Relaxed structures from a DFT study of EtCOOH adsorbed on fluorinated monoclinic HfO2(-111), with 18.3 F per nm²

They can include metastable forms and reference structures, such as a clean host or a free molecule. Learned potentials proposed many of the starting structures, and made any amorphous part.

A slab (C3F48H6Hf36O50), relaxed in r2SCAN+rVV10 with the first 48 atoms held:
143
Lattice="11.8704 0 0 -4.9449 11.0328 0 0 0 32" pbc="T T F"
F 9.338 1.95 5.002
F 3.736 5.632 5
F -1.868 9.308 5
F 0.893 5.012 5.549
F 6.496 1.331 5.55
F 7.156 8.689 5.55
F 2.478 2.905 5.79
F 8.741 6.584 5.793
F 3.136 10.257 5.793
F -0.059 2.375 5.91
F 6.208 6.051 5.912
F 0.603 9.726 5.913
F 7.902 3.656 6.112
F 2.297 7.333 6.113
F -3.308 11.009 6.113
F 10.588 0.273 6.436
F 4.982 3.952 6.436
F -0.624 7.63 6.437
O 4.238 0.622 6.831
Hf 9.644 2.478 6.787
O -1.368 4.301 6.831
Hf 4.039 6.155 6.787
O 4.898 7.978 6.832
Hf -1.566 9.832 6.787
Hf 6.326 0.195 7.047
Hf 0.721 3.875 7.045
Hf 6.986 7.552 7.046
Hf 3.796 2.488 7.232
Hf -1.809 6.166 7.234
Hf 4.457 9.844 7.234
F 8.348 0.873 7.5
F 2.743 4.551 7.499
F -2.862 8.229 7.502
Hf 0.484 0.349 7.714
Hf 6.749 4.027 7.713
Hf 1.143 7.705 7.713
F 1.806 2.053 7.871
O 5.873 2.157 7.941
F 8.072 5.729 7.873
O 0.267 5.835 7.941
F 2.467 9.407 7.875
O 6.533 9.512 7.942
O -0.677 2.062 8.205
O 5.588 5.74 8.205
O -0.017 9.419 8.206
O 8.494 3.226 8.455
O 2.889 6.904 8.455
O -2.716 10.583 8.455
O 3.813 2.907 9.172
O -1.792 6.596 9.165
O 4.472 10.269 9.192
O 6.617 0.21 9.516
O 1 3.878 9.476
O 7.255 7.567 9.489
O 0.208 0.252 9.822
O 6.482 3.924 9.815
O 0.872 7.61 9.815
Hf 5.494 1.979 10.111
Hf -0.097 5.647 10.084
Hf 6.148 9.343 10.139
O -1.402 4.101 10.242
O 4.206 0.424 10.268
Hf -0.287 2.317 10.29
Hf 5.972 5.992 10.275
O 4.868 7.772 10.286
Hf 0.379 9.682 10.304
O 9.632 1.688 10.54
Hf 8.539 3.476 10.492
O 4.023 5.362 10.505
Hf 2.918 7.138 10.501
O -1.566 9.042 10.545
Hf -2.678 10.823 10.514
Hf 2.76 3.804 10.725
Hf -2.86 7.489 10.703
Hf 8.384 0.108 10.764
O 1.77 1.848 10.979
O 8.017 5.533 10.978
O 2.43 9.195 10.996
O 1.632 5.572 11.329
O -3.954 9.263 11.341
O 7.252 1.905 11.373
O -1.179 6.523 11.624
O 4.457 2.887 11.653
O 5.081 10.192 11.724
O -0.24 2.629 12.325
O 5.979 6.187 12.34
O 0.439 9.998 12.351
O 2.613 0.035 12.628
O 8.881 3.735 12.588
O 3.266 7.326 12.584
O -3.232 7.286 12.831
F 0.148 0.087 12.946
O 2.361 3.63 12.86
F 0.799 7.436 12.912
O 3.034 10.951 12.935
Hf 1.474 1.774 13.058
Hf 7.745 5.444 13.074
Hf 2.146 9.102 13.073
F 6.421 3.701 13.167
F -0.114 4.923 13.315
F 6.235 8.532 13.334
F 5.468 1.334 13.419
Hf 7.629 1.915 13.587
Hf -1.177 6.962 13.563
Hf 4.377 3.299 13.665
Hf 1.914 5.623 13.722
Hf -3.608 9.265 13.729
O 9.668 1.521 13.765
Hf 5.166 10.644 13.767
O -1.51 8.852 13.851
Hf -1.398 3.345 14.028
O 3.972 5.205 13.953
Hf 4.859 6.979 13.963
Hf -0.719 10.702 14.069
F 3.971 9.016 14.225
F 3.17 1.794 14.386
F -2.36 5.482 14.366
F 0.306 2.107 14.675
F 6.618 5.894 14.685
F 1.049 9.529 14.703
F 8.376 3.354 14.886
F 2.651 7.119 14.897
F 0.143 6.576 15.011
F 6.722 10.116 14.996
F -2.739 10.649 14.974
F 7.164 1.069 15.216
F 1.749 4.468 15.223
F 8.252 8.047 15.21
F 5.285 3.143 15.342
F -1.076 3.813 15.831
F 5.144 7.519 15.817
O 4.498 10.903 15.818
F 4.561 0.151 15.866
H 4.429 8.653 16.638
H 8.84 2.323 16.916
C 4.031 10.525 16.911
O 3.999 9.282 17.278
H 7.332 0.505 17.638
C 8.397 0.444 17.897
C 9.025 1.828 17.865
H 10.103 1.785 18.028
H 8.588 2.443 18.65
H 3.51 11.009 18.88

A slab (C3F48H6Hf36O50), relaxed in r2SCAN+rVV10 with the first 48 atoms held:
143
Lattice="11.8704 0 0 -4.9449 11.0328 0 0 0 32" pbc="T T F"
F 9.338 1.95 5.002
F 3.736 5.632 5
F -1.868 9.308 5
F 0.893 5.012 5.549
F 6.496 1.331 5.55
F 7.156 8.689 5.55
F 2.478 2.905 5.79
F 8.741 6.584 5.793
F 3.136 10.257 5.793
F -0.059 2.375 5.91
F 6.208 6.051 5.912
F 0.603 9.726 5.913
F 7.902 3.656 6.112
F 2.297 7.333 6.113
F -3.308 11.009 6.113
F 10.588 0.273 6.436
F 4.982 3.952 6.436
F -0.624 7.63 6.437
O 4.238 0.622 6.831
Hf 9.644 2.478 6.787
O -1.368 4.301 6.831
Hf 4.039 6.155 6.787
O 4.898 7.978 6.832
Hf -1.566 9.832 6.787
Hf 6.326 0.195 7.047
Hf 0.721 3.875 7.045
Hf 6.986 7.552 7.046
Hf 3.796 2.488 7.232
Hf -1.809 6.166 7.234
Hf 4.457 9.844 7.234
F 8.348 0.873 7.5
F 2.743 4.551 7.499
F -2.862 8.229 7.502
Hf 0.484 0.349 7.714
Hf 6.749 4.027 7.713
Hf 1.143 7.705 7.713
F 1.806 2.053 7.871
O 5.873 2.157 7.941
F 8.072 5.729 7.873
O 0.267 5.835 7.941
F 2.467 9.407 7.875
O 6.533 9.512 7.942
O -0.677 2.062 8.205
O 5.588 5.74 8.205
O -0.017 9.419 8.206
O 8.494 3.226 8.455
O 2.889 6.904 8.455
O -2.716 10.583 8.455
O 3.813 2.906 9.173
O -1.792 6.595 9.165
O 4.472 10.268 9.189
O 6.617 0.211 9.517
O 1 3.878 9.478
O 7.255 7.565 9.486
O 0.209 0.252 9.822
O 6.482 3.924 9.816
O 0.871 7.608 9.815
Hf 5.493 1.981 10.113
Hf -0.097 5.646 10.085
Hf 6.15 9.34 10.132
O -1.403 4.102 10.245
O 4.206 0.424 10.27
Hf -0.286 2.317 10.291
Hf 5.97 5.991 10.276
O 4.868 7.771 10.284
Hf 0.379 9.681 10.304
O 9.632 1.688 10.54
Hf 8.538 3.476 10.495
O 4.021 5.362 10.502
Hf 2.917 7.137 10.502
O -1.566 9.042 10.544
Hf -2.678 10.823 10.514
Hf 2.761 3.804 10.728
Hf -2.858 7.488 10.702
Hf 8.382 0.108 10.759
O 1.773 1.847 10.979
O 8.014 5.535 10.979
O 2.429 9.193 10.994
O 1.631 5.571 11.333
O -3.953 9.26 11.337
O 7.252 1.908 11.375
O -1.18 6.521 11.627
O 4.463 2.893 11.658
O 5.081 10.184 11.711
O -0.233 2.64 12.323
O 5.969 6.181 12.343
O 0.44 9.998 12.35
O 2.614 0.031 12.628
O 8.867 3.74 12.601
O 3.265 7.325 12.587
O -3.232 7.286 12.829
F 0.152 0.089 12.921
O 2.364 3.632 12.863
F 0.797 7.433 12.917
O 3.034 10.946 12.924
Hf 1.474 1.776 13.057
Hf 7.736 5.453 13.07
Hf 2.145 9.1 13.072
F 6.426 3.698 13.207
F -0.12 4.923 13.324
F 6.232 8.527 13.331
F 5.466 1.335 13.423
Hf 7.637 1.906 13.587
Hf -1.181 6.955 13.568
O 9.677 1.515 13.712
Hf 4.377 3.299 13.675
Hf 1.915 5.622 13.722
Hf -3.601 9.264 13.721
Hf 5.176 10.64 13.741
O -1.505 8.848 13.843
Hf -1.4 3.339 14.036
O 3.973 5.206 13.964
Hf 4.852 6.986 13.982
Hf -0.718 10.7 14.067
F 3.968 9.025 14.224
F 3.166 1.791 14.386
F -2.372 5.475 14.374
F 0.299 2.088 14.672
F 6.615 5.911 14.691
F 1.047 9.526 14.702
F 8.418 3.292 14.92
F 2.654 7.119 14.9
F 0.14 6.578 15.017
F 6.738 10.12 14.975
F -2.729 10.64 14.974
F 7.167 1.039 15.207
F 1.745 4.466 15.222
F 8.26 8.047 15.204
F 5.261 3.133 15.364
F -1.063 3.8 15.838
F 5.13 7.552 15.831
O 4.538 10.932 15.779
F 4.56 0.15 15.866
H 4.452 8.738 16.688
C 4.08 10.617 16.893
H 8.541 1.572 17.343
O 4.035 9.39 17.312
H 6.392 0.253 17.53
C 8.509 0.607 17.843
C 7.104 0.278 18.353
H 9.216 0.63 18.68
H 2.143 10.352 18.869
H 6.789 1.052 19.052

A slab (C3F48H6Hf36O50), relaxed in r2SCAN+rVV10 with the first 48 atoms held:
143
Lattice="11.8704 0 0 -4.9449 11.0328 0 0 0 32" pbc="T T F"
F 9.338 1.95 5.002
F 3.736 5.632 5
F -1.868 9.308 5
F 0.893 5.012 5.549
F 6.496 1.331 5.55
F 7.156 8.689 5.55
F 2.478 2.905 5.79
F 8.741 6.584 5.793
F 3.136 10.257 5.793
F -0.059 2.375 5.91
F 6.208 6.051 5.912
F 0.603 9.726 5.913
F 7.902 3.656 6.112
F 2.297 7.333 6.113
F -3.308 11.009 6.113
F 10.588 0.273 6.436
F 4.982 3.952 6.436
F -0.624 7.63 6.437
O 4.238 0.622 6.831
Hf 9.644 2.478 6.787
O -1.368 4.301 6.831
Hf 4.039 6.155 6.787
O 4.898 7.978 6.832
Hf -1.566 9.832 6.787
Hf 6.326 0.195 7.047
Hf 0.721 3.875 7.045
Hf 6.986 7.552 7.046
Hf 3.796 2.488 7.232
Hf -1.809 6.166 7.234
Hf 4.457 9.844 7.234
F 8.348 0.873 7.5
F 2.743 4.551 7.499
F -2.862 8.229 7.502
Hf 0.484 0.349 7.714
Hf 6.749 4.027 7.713
Hf 1.143 7.705 7.713
F 1.806 2.053 7.871
O 5.873 2.157 7.941
F 8.072 5.729 7.873
O 0.267 5.835 7.941
F 2.467 9.407 7.875
O 6.533 9.512 7.942
O -0.677 2.062 8.205
O 5.588 5.74 8.205
O -0.017 9.419 8.206
O 8.494 3.226 8.455
O 2.889 6.904 8.455
O -2.716 10.583 8.455
O 3.807 2.906 9.19
O -1.792 6.578 9.174
O 4.476 10.28 9.164
O 6.598 0.214 9.494
O 1.016 3.88 9.524
O 7.261 7.562 9.48
O 0.215 0.257 9.82
O 6.474 3.933 9.821
O 0.876 7.596 9.815
Hf 5.497 1.986 10.127
Hf -0.111 5.657 10.119
Hf 6.152 9.332 10.098
O 4.854 7.776 10.232
O 4.213 0.418 10.29
Hf -0.276 2.322 10.32
O -1.394 4.102 10.273
Hf 5.976 6 10.294
Hf 0.367 9.668 10.273
O 9.648 1.693 10.547
Hf 8.535 3.476 10.513
Hf 2.934 7.145 10.49
O -1.59 9.041 10.491
Hf -2.683 10.823 10.497
O 4.026 5.357 10.55
Hf 8.367 0.133 10.71
Hf -2.841 7.479 10.715
Hf 2.772 3.768 10.769
O 1.776 1.828 11.031
O 8.027 5.536 10.975
O 2.417 9.204 10.962
O 7.264 1.919 11.342
O -3.981 9.252 11.338
O 1.644 5.573 11.386
O 5.073 10.184 11.64
O 4.426 2.833 11.704
O -1.136 6.581 11.655
O 6.042 6.376 12.33
O 0.361 9.822 12.331
O -0.208 2.636 12.363
O 8.878 3.75 12.614
O 3.245 7.387 12.597
O -2.349 10.962 12.583
O 3.006 10.964 12.825
F 6.41 3.794 12.929
O -3.223 7.321 12.857
F 0.083 0.062 12.982
O 2.376 3.579 12.959
Hf 2.132 9.116 13.044
Hf 1.469 1.704 13.13
Hf 7.739 5.475 13.058
F 0.825 7.367 13.24
F 5.589 1.161 13.298
F -0.146 5.026 13.419
F 6.144 8.684 13.432
Hf 2.052 5.584 13.57
Hf -3.642 9.327 13.615
Hf 5.02 10.665 13.627
Hf 7.598 1.933 13.696
Hf 4.501 3.29 13.724
O 4.092 5.204 13.722
Hf -1.223 6.997 13.683
O 9.671 1.551 13.775
O -1.633 8.908 13.996
Hf -0.711 10.669 13.991
Hf -1.39 3.375 14.063
Hf 4.869 7.044 14.058
F 3.347 1.638 14.193
F -2.443 5.494 14.386
F 3.85 9.118 14.364
F 0.376 2.246 14.726
F 6.578 5.798 14.681
F 1.049 9.612 14.677
F -3.162 10.93 14.808
F 8.435 3.331 14.949
F 2.82 6.949 14.925
F 6.043 2.738 14.969
F 7.647 0.71 15.185
F 1.474 4.805 15.236
F 7.953 8.3 15.197
F 6.055 10.469 15.234
F -0.395 6.835 15.393
O 3.737 3.556 15.7
F 4.381 0.082 15.836
F -1.095 3.838 15.876
F 5.175 7.441 15.877
H 1.786 4.028 16.715
C 3.525 3.376 16.914
H 6.127 4.225 17.033
H 5.027 2.014 17.413
O 2.362 3.646 17.422
C 4.585 2.915 17.843
C 5.657 4.008 17.99
H 5.23 4.928 18.389
H 6.429 3.662 18.675
H 4.131 2.673 18.803

A slab (C3F48H6Hf36O50), relaxed in r2SCAN+rVV10 with the first 48 atoms held:
143
Lattice="11.8704 0 0 -4.9449 11.0328 0 0 0 32" pbc="T T F"
F 9.338 1.95 5.002
F 3.736 5.632 5
F -1.868 9.308 5
F 0.893 5.012 5.549
F 6.496 1.331 5.55
F 7.156 8.689 5.55
F 2.478 2.905 5.79
F 8.741 6.584 5.793
F 3.136 10.257 5.793
F -0.059 2.375 5.91
F 6.208 6.051 5.912
F 0.603 9.726 5.913
F 7.902 3.656 6.112
F 2.297 7.333 6.113
F -3.308 11.009 6.113
F 10.588 0.273 6.436
F 4.982 3.952 6.436
F -0.624 7.63 6.437
O 4.238 0.622 6.831
Hf 9.644 2.478 6.787
O -1.368 4.301 6.831
Hf 4.039 6.155 6.787
O 4.898 7.978 6.832
Hf -1.566 9.832 6.787
Hf 6.326 0.195 7.047
Hf 0.721 3.875 7.045
Hf 6.986 7.552 7.046
Hf 3.796 2.488 7.232
Hf -1.809 6.166 7.234
Hf 4.457 9.844 7.234
F 8.348 0.873 7.5
F 2.743 4.551 7.499
F -2.862 8.229 7.502
Hf 0.484 0.349 7.714
Hf 6.749 4.027 7.713
Hf 1.143 7.705 7.713
F 1.806 2.053 7.871
O 5.873 2.157 7.941
F 8.072 5.729 7.873
O 0.267 5.835 7.941
F 2.467 9.407 7.875
O 6.533 9.512 7.942
O -0.677 2.062 8.205
O 5.588 5.74 8.205
O -0.017 9.419 8.206
O 8.494 3.226 8.455
O 2.889 6.904 8.455
O -2.716 10.583 8.455
O 3.811 2.913 9.19
O -1.792 6.585 9.173
O 4.473 10.274 9.165
O 6.594 0.212 9.489
O 1.012 3.887 9.515
O 7.265 7.555 9.477
O 0.212 0.254 9.816
O 6.474 3.93 9.822
O 0.877 7.601 9.815
Hf 5.488 1.988 10.137
Hf -0.111 5.657 10.112
Hf 6.168 9.324 10.084
O 4.863 7.779 10.242
O 4.208 0.417 10.287
Hf -0.282 2.326 10.304
O -1.4 4.101 10.267
Hf 5.979 5.994 10.29
Hf 0.367 9.669 10.276
O 9.644 1.687 10.546
Hf 8.531 3.468 10.514
O 4.027 5.365 10.54
Hf 2.933 7.154 10.492
O -1.582 9.039 10.505
Hf -2.687 10.815 10.502
Hf 8.35 0.134 10.704
Hf -2.846 7.481 10.727
Hf 2.779 3.785 10.763
O 1.769 1.84 10.996
O 8.035 5.525 10.979
O 2.411 9.21 10.979
O 7.256 1.908 11.34
O -3.973 9.25 11.33
O 1.647 5.582 11.373
O 5.086 10.201 11.625
O 4.421 2.837 11.723
O -1.149 6.565 11.654
O 6.025 6.307 12.325
O 0.374 9.865 12.34
O -0.221 2.642 12.351
O 8.878 3.712 12.628
O 3.275 7.412 12.589
O -2.34 11.003 12.585
O 3.034 10.964 12.831
F 0.139 0.081 12.913
O 2.374 3.596 12.934
F 6.412 3.764 12.946
O -3.245 7.308 12.861
Hf 1.485 1.747 13.072
Hf 7.739 5.451 13.059
Hf 2.14 9.121 13.075
F 0.815 7.378 13.168
F 5.574 1.177 13.334
F 6.151 8.601 13.315
F -0.138 5.012 13.419
Hf 2.024 5.593 13.587
Hf 5.089 10.64 13.563
Hf 7.602 1.909 13.729
Hf -1.229 6.976 13.666
Hf -3.691 9.3 13.723
Hf 4.505 3.288 13.767
O 4.062 5.198 13.765
O 9.7 1.496 13.851
Hf 4.867 7.023 14.028
O -1.633 8.882 13.953
Hf -0.747 10.657 13.964
Hf -1.38 3.347 14.069
F 3.31 1.661 14.225
F -2.436 5.47 14.386
F 3.905 9.159 14.366
F 0.388 2.174 14.702
F 6.571 5.783 14.676
F 1.013 9.571 14.685
F 2.771 7.031 14.886
F -2.952 10.795 14.899
F 6.062 2.76 14.996
F 8.471 3.293 14.974
F 6.409 10.253 15.011
F 7.591 0.692 15.209
F 1.558 4.745 15.215
F 8.015 8.145 15.224
F -0.322 6.82 15.344
F 4.485 0.166 15.817
O 3.839 3.549 15.818
F 5.189 7.491 15.831
F -1.044 3.827 15.866
H 3.767 1.299 16.639
C 3.37 3.171 16.91
H 3.241 5.999 16.91
O 3.336 1.928 17.278
H 1.725 4.185 17.634
C 2.79 4.124 17.895
C 3.419 5.508 17.862
H 4.496 5.463 18.029
H 2.98 6.127 18.642
H 2.846 3.658 18.879
